Relaxed surfaces of Sc3Ti5N8 (R-3m)

Miller indices refer to the conventional cell with roughly a = 6.1 Å, c = 15.1 Å. A slab's termination, or an adsorbate's site, needn't be the most stable one. Unless it was free, the lattice is the bulk crystal's, which may come from another functional.

A (01-12) slab (16 N, 6 Sc and 10 Ti atoms), relaxed in RPBE with the first 16 atoms held:
32
Lattice="6.1648 0 0 0 6.1793 0 0 0 21.5232" pbc="T T F"
N 3.082 0.097 6.221
N 0 3.026 6.184
N 0 0.089 6.257
N 3.082 3.04 6.256
Sc 1.545 4.661 6.278
Sc 4.62 4.661 6.278
Ti 1.548 1.56 6.403
Ti 4.617 1.56 6.403
Ti 0 0.029 8.422
Ti 3.082 0.029 8.422
N 1.567 1.547 8.385
N 4.598 1.547 8.385
Sc 0 3.119 8.422
Ti 3.082 3.119 8.422
N 1.567 4.69 8.459
N 4.598 4.69 8.459
Sc 1.558 1.565 10.572
Sc 4.607 1.565 10.572
N 3.082 3.175 10.635
Ti 1.571 4.694 10.558
Ti 4.594 4.694 10.558
N 0 6.168 10.636
N 3.082 6.169 10.63
N 0 3.173 10.673
Ti 0 3.13 12.629
Ti 3.082 3.174 12.615
Ti 0 6.179 12.613
Sc 3.082 0.059 12.806
N 1.501 1.636 12.822
N 4.664 1.636 12.822
N 1.507 4.649 12.791
N 4.658 4.649 12.791

A (01-12) slab (16 N, 6 Sc and 10 Ti atoms), relaxed in RPBE with the first 16 atoms held:
32
Lattice="6.1648 0 0 0 6.1793 0 0 0 21.5232" pbc="T T F"
Sc 3.082 0.054 6.243
N 1.502 1.632 6.196
N 4.663 1.632 6.196
N 1.508 4.648 6.228
N 4.657 4.648 6.228
Ti 0 3.128 6.381
Ti 3.082 3.173 6.411
Ti 0 6.175 6.41
Sc 1.541 1.581 8.419
Sc 4.624 1.581 8.419
N 0 3.182 8.379
N 3.082 3.178 8.419
Ti 1.541 4.671 8.419
Ti 4.624 4.671 8.419
N 0 6.163 8.419
N 3.082 6.159 8.459
Ti 3.082 3.194 10.535
Ti 0 6.148 10.534
Sc 0 3.146 10.574
N 1.561 4.685 10.618
N 4.604 4.685 10.618
Ti 3.082 6.156 10.556
N 1.564 1.548 10.656
N 4.6 1.548 10.656
Ti 1.55 1.557 12.598
Ti 4.614 1.557 12.598
N 0 0.089 12.76
N 3.082 0.098 12.795
N 0 3.021 12.829
N 3.082 3.036 12.759
Sc 1.543 4.658 12.769
Sc 4.622 4.658 12.769

A (01-12) slab with N added as an adsorbate (17 N, 6 Sc and 10 Ti atoms), relaxed in RPBE with the first 16 atoms held:
33
Lattice="6.1648 0 0 0 6.1793 0 0 0 21.5232" pbc="T T F"
N 3.082 0.097 6.221
N 0 3.026 6.184
N 0 0.089 6.257
N 3.082 3.04 6.256
Sc 1.545 4.661 6.278
Sc 4.62 4.661 6.278
Ti 1.548 1.56 6.403
Ti 4.617 1.56 6.403
Ti 0 0.029 8.422
Ti 3.082 0.029 8.422
N 1.567 1.547 8.385
N 4.598 1.547 8.385
Sc 0 3.119 8.422
Ti 3.082 3.119 8.422
N 1.567 4.69 8.459
N 4.598 4.69 8.459
Ti 4.596 4.675 10.541
Sc 1.549 1.6 10.592
Sc 4.609 1.593 10.589
N 3.087 3.182 10.643
Ti 1.573 4.681 10.574
N 3.079 6.165 10.626
N 6.163 6.166 10.62
N 6.157 3.177 10.667
Ti 6.12 6.098 12.582
Ti 3.055 3.146 12.737
N 1.479 4.729 12.71
Sc 3.12 0.015 12.805
N 1.494 1.551 12.768
N 4.661 1.605 12.83
Ti 0.029 3.132 12.763
N 4.65 4.627 12.813
N 1.559 2.344 13.928

A (01-12) slab with N added as an adsorbate (17 N, 6 Sc and 10 Ti atoms), relaxed in RPBE with the first 16 atoms held:
33
Lattice="6.1648 0 0 0 6.1793 0 0 0 21.5232" pbc="T T F"
N 3.082 0.097 6.221
N 0 3.026 6.184
N 0 0.089 6.257
N 3.082 3.04 6.256
Sc 1.545 4.661 6.278
Sc 4.62 4.661 6.278
Ti 1.548 1.56 6.403
Ti 4.617 1.56 6.403
Ti 0 0.029 8.422
Ti 3.082 0.029 8.422
N 1.567 1.547 8.385
N 4.598 1.547 8.385
Sc 0 3.119 8.422
Ti 3.082 3.119 8.422
N 1.567 4.69 8.459
N 4.598 4.69 8.459
Ti 1.568 4.71 10.546
Sc 1.558 1.543 10.589
Sc 4.623 1.54 10.601
N 3.092 3.176 10.626
Ti 4.607 4.705 10.565
N 0.01 6.164 10.637
N 3.084 6.167 10.628
N 0.007 3.18 10.662
Ti 0.07 3.204 12.615
Ti 3.034 3.218 12.591
N 4.654 4.592 12.712
Ti 6.098 0.006 12.773
N 1.539 1.705 12.813
N 4.671 1.686 12.813
N 1.511 4.666 12.818
Sc 3.107 0.076 12.927
N 4.821 0.902 13.988

A (01-12) slab with N added as an adsorbate (17 N, 6 Sc and 10 Ti atoms), relaxed in RPBE with the first 16 atoms held:
33
Lattice="6.1648 0 0 0 6.1793 0 0 0 21.5232" pbc="T T F"
Sc 3.082 0.054 6.243
N 1.502 1.632 6.196
N 4.663 1.632 6.196
N 1.508 4.648 6.228
N 4.657 4.648 6.228
Ti 0 3.128 6.381
Ti 3.082 3.173 6.411
Ti 0 6.175 6.41
Sc 1.541 1.581 8.419
Sc 4.624 1.581 8.419
N 0 3.182 8.379
N 3.082 3.178 8.419
Ti 1.541 4.671 8.419
Ti 4.624 4.671 8.419
N 0 6.163 8.419
N 3.082 6.159 8.459
Ti 3.049 6.163 10.546
N 4.593 1.536 10.644
Sc 0.031 3.123 10.603
Ti 3.073 3.181 10.555
N 1.564 4.683 10.626
N 4.602 4.678 10.615
Ti 0.044 6.151 10.557
N 1.564 1.529 10.655
Ti 4.549 1.502 12.574
N 6.138 0.071 12.732
N 3.141 3.024 12.675
N 3.072 0.093 12.818
Ti 1.549 1.606 12.765
N 6.113 3.031 12.75
Sc 4.596 4.689 12.755
Sc 1.529 4.63 12.885
N 0.653 2.93 13.982

A (01-12) slab with H added as an adsorbate (1 H, 16 N, 6 Sc and 10 Ti atoms), relaxed in RPBE with the first 16 atoms held:
33
Lattice="6.1648 0 0 0 6.1793 0 0 0 21.5232" pbc="T T F"
Sc 3.082 0.054 6.243
N 1.502 1.632 6.196
N 4.663 1.632 6.196
N 1.508 4.648 6.228
N 4.657 4.648 6.228
Ti 0 3.128 6.381
Ti 3.082 3.173 6.411
Ti 0 6.175 6.41
Sc 1.541 1.581 8.419
Sc 4.624 1.581 8.419
N 0 3.182 8.379
N 3.082 3.178 8.419
Ti 1.541 4.671 8.419
Ti 4.624 4.671 8.419
N 0 6.163 8.419
N 3.082 6.159 8.459
Ti 0 6.115 10.548
N 1.55 1.543 10.64
N 4.615 1.543 10.64
Sc 0 3.169 10.599
Ti 3.082 3.213 10.567
N 1.565 4.685 10.648
N 4.6 4.685 10.648
Ti 3.082 6.138 10.575
Ti 1.545 1.548 12.57
Ti 4.619 1.548 12.57
N 3.082 2.975 12.629
N 3.082 0.151 12.658
N 0 0.074 12.775
N 0 3.016 12.844
Sc 1.601 4.646 12.963
Sc 4.564 4.646 12.963
H 3.083 4.639 14.48

A (01-12) slab with H added as an adsorbate (1 H, 16 N, 6 Sc and 10 Ti atoms), relaxed in RPBE with the first 16 atoms held:
33
Lattice="6.1648 0 0 0 6.1793 0 0 0 21.5232" pbc="T T F"
N 3.082 0.097 6.221
N 0 3.026 6.184
N 0 0.089 6.257
N 3.082 3.04 6.256
Sc 1.545 4.661 6.278
Sc 4.62 4.661 6.278
Ti 1.548 1.56 6.403
Ti 4.617 1.56 6.403
Ti 0 0.029 8.422
Ti 3.082 0.029 8.422
N 1.567 1.547 8.385
N 4.598 1.547 8.385
Sc 0 3.119 8.422
Ti 3.082 3.119 8.422
N 1.567 4.69 8.459
N 4.598 4.69 8.459
Sc 1.576 1.579 10.584
Sc 4.589 1.58 10.584
N 3.082 3.176 10.612
Ti 1.597 4.669 10.571
Ti 4.567 4.669 10.571
N 0 6.166 10.636
N 3.082 6.158 10.646
N 0 3.169 10.682
Ti 0.001 0.012 12.597
Ti 6.163 3.132 12.645
N 4.679 4.653 12.748
N 1.489 1.609 12.807
N 4.678 1.607 12.806
Ti 3.077 3.138 12.837
N 1.487 4.652 12.75
Sc 3.084 0.034 12.856
H 3.086 3.259 14.603

A (01-12) slab with H added as an adsorbate (1 H, 16 N, 6 Sc and 10 Ti atoms), relaxed in RPBE with the first 16 atoms held:
33
Lattice="6.1648 0 0 0 6.1793 0 0 0 21.5232" pbc="T T F"
Sc 3.082 0.054 6.243
N 1.502 1.632 6.196
N 4.663 1.632 6.196
N 1.508 4.648 6.228
N 4.657 4.648 6.228
Ti 0 3.128 6.381
Ti 3.082 3.173 6.411
Ti 0 6.175 6.41
Sc 1.541 1.581 8.419
Sc 4.624 1.581 8.419
N 0 3.182 8.379
N 3.082 3.178 8.419
Ti 1.541 4.671 8.419
Ti 4.624 4.671 8.419
N 0 6.163 8.419
N 3.082 6.159 8.459
Ti 3.118 0.014 10.58
Ti 6.127 0.008 10.563
N 4.601 1.546 10.631
Sc 6.146 3.132 10.586
Ti 3.116 3.158 10.556
N 1.568 4.688 10.605
N 4.604 4.693 10.634
N 1.57 1.554 10.662
Ti 1.571 1.545 12.605
N 0.026 0.093 12.717
N 3.056 0.086 12.724
N 3.087 3.054 12.738
Ti 4.657 1.608 12.841
N 0.006 3.039 12.816
Sc 1.544 4.655 12.75
Sc 4.615 4.689 12.813
H 4.576 1.41 14.613

A (01-12) slab with CO added as an adsorbate (1 C, 16 N, 1 O, 6 Sc and 10 Ti atoms), relaxed in RPBE with the first 16 atoms held:
34
Lattice="6.1648 0 0 0 6.1793 0 0 0 21.5232" pbc="T T F"
N 3.082 0.097 6.221
N 0 3.026 6.184
N 0 0.089 6.257
N 3.082 3.04 6.256
Sc 1.545 4.661 6.278
Sc 4.62 4.661 6.278
Ti 1.548 1.56 6.403
Ti 4.617 1.56 6.403
Ti 0 0.029 8.422
Ti 3.082 0.029 8.422
N 1.567 1.547 8.385
N 4.598 1.547 8.385
Sc 0 3.119 8.422
Ti 3.082 3.119 8.422
N 1.567 4.69 8.459
N 4.598 4.69 8.459
Sc 1.569 1.579 10.584
Sc 4.596 1.579 10.584
N 3.083 3.177 10.591
Ti 1.589 4.673 10.579
Ti 4.576 4.673 10.578
N 0 6.165 10.617
N 3.082 6.164 10.64
N 0 3.169 10.674
Ti 6.164 0.004 12.6
Ti 0 3.117 12.635
Ti 3.083 3.181 12.733
Sc 3.083 0.059 12.816
N 1.473 1.607 12.805
N 4.692 1.607 12.804
N 1.486 4.665 12.769
N 4.679 4.665 12.768
C 3.089 3.169 14.922
O 3.093 3.181 16.078

A (01-12) slab with CO added as an adsorbate (1 C, 16 N, 1 O, 6 Sc and 10 Ti atoms), relaxed in RPBE with the first 16 atoms held:
34
Lattice="6.1648 0 0 0 6.1793 0 0 0 21.5232" pbc="T T F"
N 3.082 0.097 6.221
N 0 3.026 6.184
N 0 0.089 6.257
N 3.082 3.04 6.256
Sc 1.545 4.661 6.278
Sc 4.62 4.661 6.278
Ti 1.548 1.56 6.403
Ti 4.617 1.56 6.403
Ti 0 0.029 8.422
Ti 3.082 0.029 8.422
N 1.567 1.547 8.385
N 4.598 1.547 8.385
Sc 0 3.119 8.422
Ti 3.082 3.119 8.422
N 1.567 4.69 8.459
N 4.598 4.69 8.459
Sc 1.564 1.558 10.575
Sc 4.601 1.558 10.574
N 3.083 3.177 10.634
Ti 1.579 4.702 10.561
Ti 4.586 4.702 10.561
N 0 6.167 10.634
N 3.082 6.168 10.616
N 0 3.172 10.665
Ti 0 3.124 12.619
Ti 3.083 3.183 12.612
Ti 6.164 6.172 12.61
N 1.494 1.646 12.813
N 4.671 1.644 12.813
N 1.501 4.645 12.777
N 4.663 4.646 12.778
Sc 3.082 0.068 12.885
C 3.011 0.125 15.359
O 2.95 0.179 16.503

A (01-12) slab with CO added as an adsorbate (1 C, 16 N, 1 O, 6 Sc and 10 Ti atoms), relaxed in RPBE with the first 16 atoms held:
34
Lattice="6.1648 0 0 0 6.1793 0 0 0 21.5232" pbc="T T F"
Sc 3.082 0.054 6.243
N 1.502 1.632 6.196
N 4.663 1.632 6.196
N 1.508 4.648 6.228
N 4.657 4.648 6.228
Ti 0 3.128 6.381
Ti 3.082 3.173 6.411
Ti 0 6.175 6.41
Sc 1.541 1.581 8.419
Sc 4.624 1.581 8.419
N 0 3.182 8.379
N 3.082 3.178 8.419
Ti 1.541 4.671 8.419
Ti 4.624 4.671 8.419
N 0 6.163 8.419
N 3.082 6.159 8.459
Ti 3.097 3.204 10.54
Ti 6.146 6.139 10.541
N 1.565 1.548 10.646
Sc 6.158 3.151 10.579
N 1.563 4.686 10.623
N 4.603 4.684 10.607
Ti 3.095 6.15 10.565
N 4.601 1.548 10.651
Ti 1.548 1.559 12.583
Ti 4.616 1.555 12.594
N 0.005 0.094 12.743
N 3.079 3.029 12.742
N 3.075 0.108 12.771
N 0.012 3.008 12.814
Sc 1.545 4.658 12.772
Sc 4.623 4.655 12.853
C 4.617 4.647 15.308
O 4.609 4.635 16.458
